Relaxed structures from a DFT study of Sn on La's site in La2O3 (P-3m1)

They can include metastable forms and reference structures, such as a clean host or a free molecule. Learned potentials proposed many of the starting structures, and made any amorphous part.

A periodic cell (La47O72Sn, charge +1), relaxed in HSE06:
120
Lattice="0 13.5758 0 11.757 -6.7879 0 0 -6.7879 -12.2783" pbc="T T T"
O 1.96 -7.489 -11.518
O 0.368 -4.733 -11.537
O 3.551 -4.733 -11.537
O 0.009 2.303 -11.4
O 3.911 2.303 -11.4
O 5.846 -7.901 -11.268
O 9.842 -7.942 -11.348
O 7.801 -4.55 -11.334
O 1.96 -1.162 -11.339
O 5.835 -1.154 -11.348
O 9.831 -1.113 -11.268
O 7.876 2.238 -11.334
La 5.769 -5.624 -10.759
La 0.032 -2.365 -10.779
La 3.888 -2.365 -10.779
La 9.908 1.164 -10.76
La 0.079 4.581 -10.768
La 3.841 4.581 -10.768
La 7.845 -9.056 -10.711
La 9.812 -5.65 -10.733
La 7.832 -2.268 -10.711
La 1.96 1.137 -10.746
La 5.865 1.137 -10.732
Sn 1.96 -5.644 -10.51
O 1.96 3.578 -9.373
O 9.991 -10.273 -9.341
O 3.538 -6.542 -9.324
O 1.96 -3.812 -9.35
O 5.685 -3.485 -9.341
O 0.382 7.034 -9.324
O 7.882 -6.828 -9.153
O 9.804 -3.429 -9.19
O 7.796 -0.04 -9.153
O 0.046 0.074 -9.185
O 3.874 0.074 -9.185
O 5.873 3.359 -9.189
La 9.845 -7.918 -7.742
La 7.828 -4.619 -7.72
La 3.882 -4.526 -7.674
La 11.712 -4.476 -7.699
La 9.688 -1.207 -7.694
La 5.832 -1.13 -7.742
La 1.96 -0.954 -7.661
La 7.849 2.169 -7.72
La 3.965 2.312 -7.699
La 5.989 5.581 -7.694
La 1.96 5.749 -7.695
La 0.038 9.05 -7.673
O 5.835 -5.724 -7.097
O 7.78 -2.347 -7.117
O 0.083 -2.238 -7.087
O 3.837 -2.238 -7.087
O 11.74 -2.198 -7.097
O 9.842 1.064 -7.097
O 1.96 1.262 -7.056
O 7.897 4.441 -7.117
O 3.937 4.59 -7.098
O 9.812 -5.667 -7.046
O 5.865 1.121 -7.046
O 1.96 7.979 -6.899
O 9.772 -7.961 -5.36
O 5.905 -1.174 -5.36
O 7.804 -4.579 -5.284
O 9.727 -1.168 -5.286
O 7.873 2.209 -5.284
O 5.95 5.62 -5.286
O 1.96 5.725 -5.294
O 3.958 -4.508 -5.196
O 11.74 -4.494 -5.2
O 1.96 -1.01 -5.201
O 3.938 2.294 -5.2
O 11.719 2.28 -5.196
La 11.742 -9.006 -4.61
La 5.872 -5.702 -4.606
La 9.781 -5.718 -4.602
La 7.804 -2.326 -4.609
La 3.935 -2.219 -4.61
La 5.896 1.07 -4.602
La 9.805 1.086 -4.606
La 7.873 4.462 -4.609
La 0.024 4.59 -4.617
La 3.896 4.59 -4.617
La 1.96 7.967 -4.555
La 1.96 1.234 -4.544
O 1.96 3.719 -3.186
O 11.432 -6.94 -3.143
O 4.245 -0.152 -3.144
O 11.712 -0.044 -3.081
O 3.965 6.744 -3.081
O 1.96 10.249 -3.066
O 5.922 -3.355 -3.027
O 9.737 -3.408 -3.01
O 7.809 -0.033 -3.036
O 5.94 3.38 -3.01
O 9.755 3.433 -3.027
O 7.868 6.754 -3.036
O 1.96 1.14 -1.992
La 11.734 -4.528 -1.653
La 3.943 2.26 -1.652
La 1.96 -1.128 -1.644
La 1.96 5.637 -1.569
La 7.851 -4.517 -1.525
La 5.887 -1.128 -1.548
La 9.786 -1.145 -1.535
La 7.826 2.271 -1.525
La 11.743 2.282 -1.548
La 5.891 5.643 -1.535
La 9.79 5.66 -1.548
La 3.934 9.07 -1.548
O 11.749 -2.313 -0.87
O 3.877 -2.243 -0.858
O 9.8 1.131 -0.877
O 3.928 4.475 -0.87
O 1.96 7.922 -0.925
O 5.877 7.919 -0.877
O 0.043 11.333 -0.858
O 9.833 -5.627 -0.834
O 7.838 -2.264 -0.812
O 5.844 1.161 -0.834
O 7.839 4.523 -0.812

A periodic cell (La47O72Sn, charge -1), relaxed in HSE06:
120
Lattice="0 13.5758 0 11.757 -6.7879 0 0 -6.7879 -12.2783" pbc="T T T"
O 1.959 5.641 -11.488
O 5.867 -7.91 -11.377
O 9.802 -7.917 -11.385
O 0.003 -4.543 -11.364
O 3.915 -4.542 -11.364
O 7.858 -4.505 -11.358
O 1.959 -1.171 -11.382
O 5.873 -1.129 -11.385
O 9.808 -1.122 -11.377
O 0.014 2.257 -11.365
O 3.904 2.257 -11.365
O 7.817 2.283 -11.358
La 11.752 -9.066 -10.729
La 7.829 -9.028 -10.728
La 1.959 -5.68 -10.723
La 5.892 -5.651 -10.708
La 9.806 -5.654 -10.722
La 3.923 -2.278 -10.729
La 11.756 -2.266 -10.731
La 7.846 -2.24 -10.728
La 1.959 1.095 -10.709
La 5.869 1.133 -10.722
La 9.783 1.137 -10.708
La 3.92 4.522 -10.731
O 9.817 -10.166 -9.198
O 3.869 -6.837 -9.231
O 7.832 -6.788 -9.233
O 1.959 -3.395 -9.183
O 5.858 -3.378 -9.198
O 9.81 -3.375 -9.213
O 0.016 -0.022 -9.207
O 3.902 -0.022 -9.207
O 7.843 0 -9.233
O 1.959 3.424 -9.193
O 5.865 3.413 -9.213
O 0.049 6.738 -9.231
La 9.813 -7.93 -7.683
La 3.907 -4.509 -7.677
La 7.83 -4.523 -7.698
La 1.959 -1.136 -7.659
La 5.862 -1.142 -7.683
La 9.803 -1.143 -7.697
La 0.009 2.261 -7.679
La 3.909 2.261 -7.679
La 7.845 2.265 -7.698
La 1.959 5.643 -7.683
La 5.872 5.644 -7.697
La 0.011 9.067 -7.677
O 5.867 -5.666 -7.066
O 9.794 -5.655 -7.066
O 7.84 -2.258 -7.052
O 5.881 1.133 -7.066
O 9.808 1.122 -7.066
O 7.835 4.529 -7.052
O 0.012 -2.259 -6.996
O 3.906 -2.259 -6.996
O 11.747 -2.27 -7.024
O 1.959 1.12 -7.013
O 3.928 4.518 -7.024
O 1.959 7.915 -7.041
O 9.803 -7.946 -5.265
O 3.939 -4.508 -5.261
O 7.796 -4.507 -5.279
O 5.872 -1.158 -5.265
O 9.794 -1.132 -5.258
O 0.024 2.264 -5.263
O 3.894 2.264 -5.263
O 7.879 2.281 -5.279
O 11.737 2.28 -5.261
O 5.881 5.656 -5.258
O 1.959 -1.132 -5.194
O 1.959 5.606 -5.239
La 5.872 -5.656 -4.597
La 9.789 -5.655 -4.594
La 7.831 -2.263 -4.594
La 11.75 -2.275 -4.585
La 5.886 1.133 -4.594
La 9.803 1.132 -4.597
La 3.925 4.513 -4.585
La 7.844 4.525 -4.594
La 1.959 7.911 -4.586
La 0.001 -2.263 -4.523
La 3.917 -2.263 -4.523
La 1.959 1.127 -4.529
O 11.424 -6.601 -3.109
O 5.86 -3.382 -3.074
O 9.761 -3.387 -3.081
O 7.861 0.021 -3.074
O 11.746 -0.024 -3.066
O 4.251 0.187 -3.109
O 1.959 3.341 -3.061
O 5.914 3.4 -3.081
O 9.815 3.406 -3.074
O 3.929 6.764 -3.066
O 7.814 6.809 -3.074
O 1.959 9.799 -3.106
La 5.855 -1.092 -1.551
La 9.797 -1.127 -1.553
La 5.878 5.661 -1.553
La 9.82 5.696 -1.551
La 11.74 -4.573 -1.545
La 7.816 -4.508 -1.537
La 3.935 2.215 -1.545
La 7.859 2.28 -1.537
La 1.959 5.62 -1.543
La 0.044 9.044 -1.546
La 3.874 9.044 -1.546
Sn 1.959 -1.141 -1.389
O 3.896 -2.254 -0.897
O 11.747 -2.285 -0.898
O 7.828 -2.245 -0.89
O 1.959 1.087 -0.886
O 9.809 1.136 -0.882
O 3.928 4.503 -0.898
O 7.847 4.543 -0.89
O 5.866 7.924 -0.882
O 0.022 11.321 -0.897
O 9.752 -5.63 -0.823
O 5.923 1.158 -0.823
O 1.959 7.858 -0.83

A periodic cell (La47O72Sn, charge +1), relaxed in DD-r2SCAN (22.5% exact exchange):
120
Lattice="0 13.59 0 11.7693 -6.795 0 0 -6.795 -12.2225" pbc="T T T"
O 1.961 -7.487 -11.452
O 0.375 -4.738 -11.471
O 3.546 -4.738 -11.471
O 9.85 -7.946 -11.287
O 7.808 -4.547 -11.277
O 1.961 -1.164 -11.28
O 5.841 -1.151 -11.287
O 7.882 2.248 -11.277
O 0.009 2.31 -11.339
O 3.912 2.31 -11.339
O 5.846 -7.901 -11.216
O 9.844 -1.106 -11.216
La 7.848 -9.058 -10.653
La 9.819 -5.651 -10.675
La 5.778 -5.626 -10.698
La 0.03 -2.361 -10.716
La 3.891 -2.361 -10.716
La 7.842 -2.263 -10.653
La 1.961 1.14 -10.689
La 5.871 1.144 -10.675
La 9.913 1.169 -10.698
La 0.074 4.59 -10.707
La 3.847 4.59 -10.707
Sn 1.961 -5.648 -10.462
O 9.981 -10.272 -9.282
O 3.536 -6.545 -9.277
O 1.961 -3.821 -9.299
O 5.71 -3.477 -9.282
O 1.961 3.564 -9.307
O 0.385 7.045 -9.277
O 9.821 -3.415 -9.159
O 0.042 0.059 -9.15
O 3.879 0.059 -9.15
O 5.87 3.38 -9.159
O 7.872 -6.82 -9.127
O 7.819 -0.025 -9.127
La 9.854 -7.924 -7.715
La 7.829 -4.61 -7.694
La 11.731 -4.476 -7.671
La 9.706 -1.196 -7.668
La 5.836 -1.129 -7.715
La 7.862 2.185 -7.694
La 3.959 2.319 -7.671
La 5.985 5.599 -7.668
La 1.961 5.757 -7.654
La 3.881 -4.531 -7.633
La 1.961 -0.964 -7.633
La 0.04 9.059 -7.633
O 5.84 -5.721 -7.066
O 7.793 -2.334 -7.092
O 0.079 -2.24 -7.056
O 3.842 -2.24 -7.056
O 11.751 -2.197 -7.065
O 9.85 1.074 -7.065
O 7.898 4.461 -7.092
O 3.94 4.598 -7.065
O 9.819 -5.665 -7.03
O 5.872 1.13 -7.03
O 1.961 1.254 -7.029
O 1.961 7.985 -6.854
O 9.783 -7.961 -5.333
O 7.811 -4.571 -5.26
O 5.907 -1.166 -5.333
O 9.74 -1.159 -5.257
O 7.879 2.223 -5.26
O 5.95 5.636 -5.257
O 1.961 5.726 -5.251
O 3.96 -4.511 -5.159
O 11.754 -4.497 -5.18
O 1.961 -1.016 -5.172
O 3.937 2.298 -5.18
O 11.73 2.284 -5.159
La 11.752 -9.015 -4.58
La 5.881 -5.699 -4.574
La 9.79 -5.712 -4.582
La 7.813 -2.316 -4.584
La 3.938 -2.22 -4.58
La 5.9 1.083 -4.582
La 9.809 1.096 -4.574
La 7.877 4.479 -4.584
La 0.016 4.592 -4.586
La 3.905 4.592 -4.586
La 1.961 1.229 -4.515
La 1.961 7.973 -4.513
O 1.961 3.699 -3.156
O 11.463 -6.929 -3.125
O 4.227 -0.134 -3.125
O 11.725 -0.04 -3.055
O 3.966 6.755 -3.055
O 5.922 -3.353 -3.015
O 9.751 -3.4 -3.01
O 7.815 -0.021 -3.026
O 5.94 3.395 -3.01
O 9.768 3.441 -3.015
O 7.875 6.774 -3.026
O 1.96 10.254 -3.047
O 1.961 1.141 -1.954
La 11.752 -4.531 -1.644
La 1.961 -1.123 -1.635
La 3.938 2.264 -1.644
La 1.961 5.644 -1.558
La 7.858 -4.516 -1.521
La 5.889 -1.122 -1.538
La 9.798 -1.141 -1.529
La 7.833 2.279 -1.521
La 11.756 2.289 -1.544
La 5.892 5.654 -1.529
La 9.801 5.673 -1.538
La 3.935 9.084 -1.544
O 11.758 -2.312 -0.862
O 3.88 -2.241 -0.853
O 9.806 1.138 -0.875
O 3.933 4.483 -0.862
O 1.961 7.932 -0.919
O 5.884 7.933 -0.875
O 0.041 11.349 -0.853
O 9.841 -5.625 -0.83
O 7.844 -2.26 -0.813
O 5.85 1.17 -0.83
O 7.847 4.535 -0.813

A periodic cell (La47O72Sn, charge -1), relaxed in DD-r2SCAN (22.5% exact exchange):
120
Lattice="0 13.59 0 11.7693 -6.795 0 0 -6.795 -12.2225" pbc="T T T"
O 1.962 5.649 -11.447
O 5.872 -7.922 -11.318
O 9.812 -7.926 -11.325
O 0.005 -4.547 -11.307
O 3.918 -4.547 -11.307
O 7.865 -4.512 -11.297
O 1.962 -1.169 -11.324
O 5.88 -1.131 -11.325
O 9.82 -1.127 -11.318
O 0.013 2.262 -11.308
O 3.91 2.262 -11.308
O 7.828 2.283 -11.297
La 11.766 -9.074 -10.673
La 7.838 -9.04 -10.67
La 1.962 -5.687 -10.667
La 9.817 -5.661 -10.662
La 3.926 -2.279 -10.673
La 7.855 -2.245 -10.67
La 1.962 1.1 -10.653
La 5.875 1.134 -10.662
La 0.003 4.528 -10.676
La 3.921 4.528 -10.676
La 5.897 -5.659 -10.649
La 9.796 1.136 -10.649
O 9.826 -10.178 -9.153
O 3.873 -6.845 -9.19
O 7.84 -6.797 -9.185
O 5.866 -3.383 -9.153
O 9.819 -3.38 -9.167
O 0.013 -0.019 -9.164
O 3.91 -0.019 -9.164
O 7.853 -0.002 -9.185
O 1.962 3.434 -9.156
O 5.873 3.415 -9.167
O 0.051 6.745 -9.19
O 1.962 -3.398 -9.143
La 7.838 -4.528 -7.666
La 9.813 -1.146 -7.663
La 7.855 2.267 -7.666
La 5.88 5.649 -7.663
La 9.824 -7.94 -7.648
La 3.912 -4.511 -7.644
La 1.962 -1.136 -7.629
La 5.868 -1.144 -7.648
La 0.01 2.263 -7.646
La 3.913 2.263 -7.646
La 1.962 5.649 -7.646
La 0.011 9.079 -7.644
O 5.872 -5.673 -7.035
O 9.804 -5.661 -7.036
O 0.014 -2.261 -6.966
O 3.909 -2.261 -6.966
O 7.849 -2.261 -7.019
O 11.76 -2.272 -6.992
O 1.962 1.123 -6.986
O 5.889 1.134 -7.036
O 9.821 1.122 -7.036
O 3.933 4.523 -6.992
O 7.844 4.534 -7.019
O 1.962 7.923 -7.011
O 9.815 -7.956 -5.232
O 3.944 -4.51 -5.23
O 7.802 -4.511 -5.247
O 5.877 -1.161 -5.232
O 1.962 -1.132 -5.179
O 9.804 -1.134 -5.222
O 0.026 2.265 -5.231
O 3.897 2.265 -5.231
O 7.891 2.284 -5.248
O 11.749 2.285 -5.23
O 1.962 5.609 -5.206
O 5.888 5.661 -5.222
La 5.875 -5.661 -4.567
La 9.797 -5.661 -4.569
La 7.836 -2.265 -4.563
La 11.763 -2.281 -4.553
La 5.895 1.135 -4.569
La 9.817 1.134 -4.567
La 3.93 4.514 -4.553
La 7.856 4.53 -4.564
La 1.962 7.918 -4.56
La 0.012 -2.259 -4.484
La 3.912 -2.259 -4.484
La 1.962 1.119 -4.491
O 11.443 -6.611 -3.1
O 9.777 -3.397 -3.06
O 7.863 0.019 -3.053
O 4.249 0.184 -3.099
O 5.916 3.398 -3.06
O 7.829 6.814 -3.053
O 1.961 9.819 -3.099
O 5.866 -3.387 -3.048
O 11.761 -0.018 -3.048
O 1.962 3.348 -3.039
O 9.826 3.408 -3.048
O 3.931 6.777 -3.048
La 11.753 -4.578 -1.54
La 7.826 -4.516 -1.531
La 5.861 -1.096 -1.546
La 9.807 -1.129 -1.547
La 3.94 2.217 -1.54
La 7.866 2.279 -1.531
La 1.962 5.63 -1.541
La 5.885 5.666 -1.547
La 9.831 5.699 -1.546
La 0.042 9.055 -1.541
La 3.881 9.055 -1.541
Sn 1.961 -1.141 -1.381
O 11.76 -2.286 -0.895
O 3.886 -2.248 -0.9
O 7.838 -2.249 -0.886
O 1.962 1.074 -0.888
O 9.819 1.136 -0.878
O 3.932 4.509 -0.895
O 7.855 4.546 -0.886
O 5.873 7.931 -0.878
O 0.038 11.342 -0.9
O 9.766 -5.639 -0.818
O 5.927 1.156 -0.818
O 1.962 7.87 -0.827

A periodic cell (La47O72Sn, charge +1), relaxed in r2SCAN:
120
Lattice="0 13.632 0 11.8057 -6.816 0 0 -6.816 -12.2535" pbc="T T T"
O 1.967 -7.519 -11.482
O 0.369 -4.749 -11.502
O 3.564 -4.749 -11.502
O 0.008 2.315 -11.37
O 3.925 2.315 -11.37
O 9.879 -7.969 -11.316
O 7.834 -4.56 -11.307
O 1.967 -1.167 -11.309
O 5.86 -1.153 -11.316
O 7.905 2.256 -11.307
O 5.865 -7.926 -11.245
O 9.874 -1.11 -11.245
La 7.873 -9.086 -10.678
La 9.85 -5.668 -10.702
La 5.799 -5.643 -10.724
La 0.029 -2.366 -10.741
La 3.904 -2.366 -10.741
La 7.866 -2.27 -10.678
La 1.967 1.145 -10.714
La 5.889 1.148 -10.702
La 9.94 1.173 -10.724
La 0.073 4.601 -10.731
La 3.86 4.601 -10.731
Sn 1.967 -5.665 -10.486
O 10.012 -10.304 -9.308
O 3.56 -6.571 -9.292
O 1.967 -3.818 -9.315
O 5.727 -3.488 -9.308
O 1.967 3.571 -9.335
O 0.373 7.061 -9.292
O 9.854 -3.428 -9.183
O 0.042 0.061 -9.172
O 3.891 0.061 -9.172
O 5.885 3.388 -9.183
O 7.896 -6.838 -9.149
O 7.843 -0.022 -9.149
La 9.883 -7.947 -7.736
La 7.854 -4.624 -7.715
La 3.895 -4.544 -7.652
La 11.767 -4.491 -7.692
La 9.739 -1.198 -7.691
La 5.856 -1.131 -7.736
La 1.967 -0.97 -7.656
La 7.885 2.192 -7.715
La 3.972 2.325 -7.692
La 6 5.618 -7.691
La 1.967 5.774 -7.673
La 0.038 9.088 -7.652
O 5.86 -5.737 -7.08
O 7.819 -2.341 -7.112
O 0.077 -2.246 -7.073
O 3.856 -2.246 -7.073
O 11.788 -2.206 -7.082
O 9.879 1.079 -7.08
O 7.92 4.475 -7.112
O 3.951 4.61 -7.082
O 9.849 -5.683 -7.046
O 5.89 1.133 -7.047
O 1.967 1.256 -7.045
O 1.967 8.011 -6.873
O 9.812 -7.985 -5.347
O 7.836 -4.586 -5.273
O 5.927 -1.169 -5.347
O 9.771 -1.163 -5.272
O 7.903 2.23 -5.273
O 1.967 5.745 -5.264
O 5.968 5.653 -5.272
O 3.973 -4.525 -5.171
O 11.79 -4.511 -5.192
O 1.967 -1.02 -5.187
O 3.949 2.305 -5.192
O 11.766 2.291 -5.171
La 11.788 -9.042 -4.59
La 5.9 -5.717 -4.584
La 9.82 -5.73 -4.591
La 7.838 -2.322 -4.595
La 3.951 -2.226 -4.59
La 5.919 1.086 -4.591
La 9.839 1.099 -4.584
La 7.901 4.494 -4.595
La 0.016 4.606 -4.596
La 3.917 4.606 -4.596
La 1.967 1.232 -4.528
La 1.967 7.998 -4.523
O 1.967 3.712 -3.165
O 11.499 -6.952 -3.135
O 4.24 -0.136 -3.135
O 11.761 -0.042 -3.065
O 3.978 6.774 -3.065
O 1.967 10.286 -3.054
O 5.942 -3.361 -3.022
O 9.778 -3.408 -3.016
O 7.839 -0.024 -3.036
O 5.961 3.408 -3.016
O 9.797 3.455 -3.022
O 7.9 6.792 -3.036
O 1.967 1.145 -1.951
La 11.787 -4.544 -1.65
La 1.967 -1.128 -1.639
La 3.952 2.272 -1.65
La 11.792 2.296 -1.551
La 1.967 5.662 -1.564
La 3.947 9.112 -1.551
La 7.881 -4.529 -1.528
La 5.908 -1.126 -1.544
La 9.828 -1.145 -1.536
La 7.857 2.287 -1.528
La 5.911 5.671 -1.536
La 9.831 5.69 -1.544
O 11.793 -2.317 -0.864
O 3.894 -2.249 -0.855
O 9.836 1.141 -0.88
O 3.946 4.499 -0.864
O 1.967 7.956 -0.923
O 5.903 7.957 -0.88
O 0.04 11.383 -0.855
O 9.869 -5.642 -0.834
O 7.868 -2.266 -0.814
O 5.87 1.174 -0.834
O 7.871 4.55 -0.814

A periodic cell (La47O72Sn, charge -1), relaxed in r2SCAN:
120
Lattice="0 13.632 0 11.8057 -6.816 0 0 -6.816 -12.2535" pbc="T T T"
O 1.968 5.666 -11.464
O 9.843 -7.951 -11.354
O 1.968 -1.171 -11.354
O 5.898 -1.134 -11.354
O 5.891 -7.946 -11.348
O 0.005 -4.56 -11.335
O 3.93 -4.56 -11.335
O 7.888 -4.527 -11.325
O 9.85 -1.13 -11.348
O 0.013 2.268 -11.337
O 3.923 2.268 -11.337
O 7.853 2.29 -11.326
La 7.863 -9.068 -10.694
La 11.803 -9.101 -10.697
La 1.968 -5.704 -10.692
La 5.914 -5.677 -10.674
La 9.846 -5.679 -10.687
La 3.938 -2.285 -10.697
La 7.878 -2.252 -10.694
La 1.968 1.103 -10.678
La 5.895 1.137 -10.687
La 9.827 1.139 -10.674
La 0.002 4.542 -10.702
La 3.934 4.542 -10.702
O 9.858 -10.209 -9.175
O 3.888 -6.864 -9.212
O 7.865 -6.819 -9.209
O 1.968 -3.405 -9.165
O 5.884 -3.393 -9.175
O 9.849 -3.391 -9.19
O 0.015 -0.021 -9.187
O 3.921 -0.021 -9.188
O 7.876 -0.003 -9.209
O 1.968 3.44 -9.176
O 5.892 3.425 -9.19
O 0.048 6.768 -9.212
La 9.854 -7.965 -7.669
La 3.925 -4.525 -7.666
La 7.864 -4.542 -7.688
La 5.887 -1.149 -7.669
La 9.843 -1.149 -7.683
La 0.011 2.27 -7.668
La 3.925 2.27 -7.668
La 7.878 2.274 -7.688
La 1.968 5.667 -7.669
La 5.898 5.667 -7.683
La 0.01 9.107 -7.666
La 1.968 -1.14 -7.649
O 5.891 -5.69 -7.053
O 9.835 -5.679 -7.054
O 5.906 1.137 -7.054
O 9.85 1.126 -7.053
O 0.014 -2.268 -6.982
O 3.922 -2.268 -6.982
O 7.873 -2.269 -7.036
O 11.796 -2.279 -7.01
O 1.968 1.125 -7.001
O 3.945 4.537 -7.01
O 7.868 4.547 -7.036
O 1.968 7.948 -7.029
O 7.829 -4.526 -5.261
O 7.912 2.29 -5.261
O 9.845 -7.981 -5.244
O 3.956 -4.525 -5.243
O 5.896 -1.165 -5.244
O 1.968 -1.136 -5.186
O 9.835 -1.138 -5.235
O 0.026 2.274 -5.245
O 3.909 2.274 -5.245
O 11.785 2.291 -5.243
O 1.968 5.63 -5.221
O 5.906 5.678 -5.235
La 5.895 -5.678 -4.577
La 9.83 -5.679 -4.578
La 7.861 -2.273 -4.573
La 11.8 -2.287 -4.563
La 5.911 1.137 -4.578
La 9.846 1.138 -4.577
La 3.941 4.529 -4.563
La 7.88 4.543 -4.573
La 1.968 7.944 -4.57
La 0.01 -2.268 -4.494
La 3.926 -2.268 -4.494
La 1.968 1.124 -4.501
O 11.488 -6.636 -3.11
O 5.889 -3.401 -3.06
O 9.808 -3.409 -3.068
O 7.886 0.019 -3.06
O 11.798 -0.016 -3.054
O 4.253 0.18 -3.11
O 1.968 3.363 -3.05
O 5.933 3.407 -3.068
O 9.852 3.415 -3.06
O 3.943 6.8 -3.054
O 7.855 6.835 -3.06
O 1.968 9.859 -3.109
La 5.882 -1.1 -1.551
La 9.838 -1.132 -1.553
La 5.903 5.684 -1.553
La 9.859 5.716 -1.551
La 11.789 -4.589 -1.546
La 7.851 -4.53 -1.537
La 3.952 2.227 -1.546
La 7.89 2.286 -1.537
La 1.968 5.648 -1.547
La 0.04 9.082 -1.547
La 3.895 9.082 -1.547
Sn 1.968 -1.144 -1.394
O 3.906 -2.26 -0.905
O 7.863 -2.257 -0.888
O 11.797 -2.292 -0.898
O 1.968 1.086 -0.893
O 9.849 1.139 -0.879
O 3.944 4.524 -0.898
O 7.878 4.559 -0.888
O 5.892 7.955 -0.879
O 0.029 11.372 -0.905
O 9.798 -5.657 -0.822
O 5.944 1.159 -0.822
O 1.968 7.897 -0.832
